Relaxed surfaces of Ta2N3 (P-4m2)

Miller indices refer to the conventional cell with roughly a = 3.0 Å, c = 5.8 Å. A slab's termination, or an adsorbate's site, needn't be the most stable one. Unless it was free, the lattice is the bulk crystal's, which may come from another functional.

A (212) slab (27 N and 18 Ta atoms), relaxed in r2SCAN with the first 20 atoms held:
45
Lattice="6.4986 0 0 -1.3594 6.5057 0 0 0 25.8422" pbc="T T F"
Ta 5.032 1.052 10.793
N 3.821 2.835 11.147
N 1.699 4.429 11.073
N -0.829 4.58 11.412
Ta 0.488 6.213 11.427
Ta 3.673 4.841 12
N 1.699 1.713 12.28
N 3.821 0.119 12.354
N 5.67 1.864 12.619
Ta 0.488 3.497 12.634
Ta 3.673 2.125 13.208
N 0.34 5.503 13.488
N 2.462 3.909 13.562
Ta 0.488 0.781 13.842
N 4.31 5.653 13.827
Ta 2.313 5.915 14.415
N 0.34 2.787 14.696
N 2.462 1.193 14.769
N 4.31 2.938 15.034
Ta -0.871 4.571 15.05
N 1.431 1.025 7.417
N 3.045 6.251 7.518
Ta 3.255 1.356 7.974
Ta 6.385 0.355 8.329
N 2.892 3.335 8.587
N -0.008 4.878 8.716
N 5.277 1.976 8.789
Ta 2.058 5.099 8.877
Ta 5.051 3.908 9.555
N 3.045 0.639 9.807
N 3.818 5.586 9.955
N 0.547 0.833 10.215
Ta 1.912 2.447 10.335
Ta 2.308 3.18 15.514
N 0.339 0.108 15.925
N 1.202 4.961 16.013
Ta 5.579 1.92 16.24
N 4.29 0.485 16.654
Ta 2.143 0.544 16.861
N 5.437 3.727 17.159
N 1.507 2.359 17.308
Ta 4.517 5.454 17.565
Ta 1.092 4.338 17.903
N 2.864 4.785 18.405
N -0.145 5.947 18.351

A (111) slab (18 N and 12 Ta atoms), relaxed in r2SCAN:
30
Lattice="4.2034 0 0 2.1017 6.1493 0 0 0 25.7386" pbc="T T F"
N 3.142 1.897 7.29
Ta 3.276 3.82 7.62
N 5.295 4.136 7.581
N 3.105 5.889 8.179
Ta 3.077 0.262 8.27
Ta 1.198 3.101 9.481
N 3.302 3.559 9.606
N 2.204 1.289 9.874
N 5.34 5.109 10.185
Ta 3.214 5.72 10.352
Ta 3.281 2.302 11.407
N 1.188 2.875 11.63
N 4.318 0.564 11.875
N 3.274 4.398 12.131
Ta 5.364 4.962 12.356
Ta 1.16 1.59 13.383
N 3.274 2.154 13.608
N 4.318 5.988 13.863
N 5.391 3.677 14.108
Ta 3.281 4.25 14.331
Ta 3.214 0.832 15.386
N 1.136 1.443 15.554
N 2.204 5.263 15.864
N 3.302 2.993 16.132
Ta 1.198 3.451 16.257
Ta 0.975 0.141 17.469
N 3.105 0.663 17.56
Ta 3.276 2.732 18.118
N 1.091 2.416 18.158
N 3.142 4.655 18.448
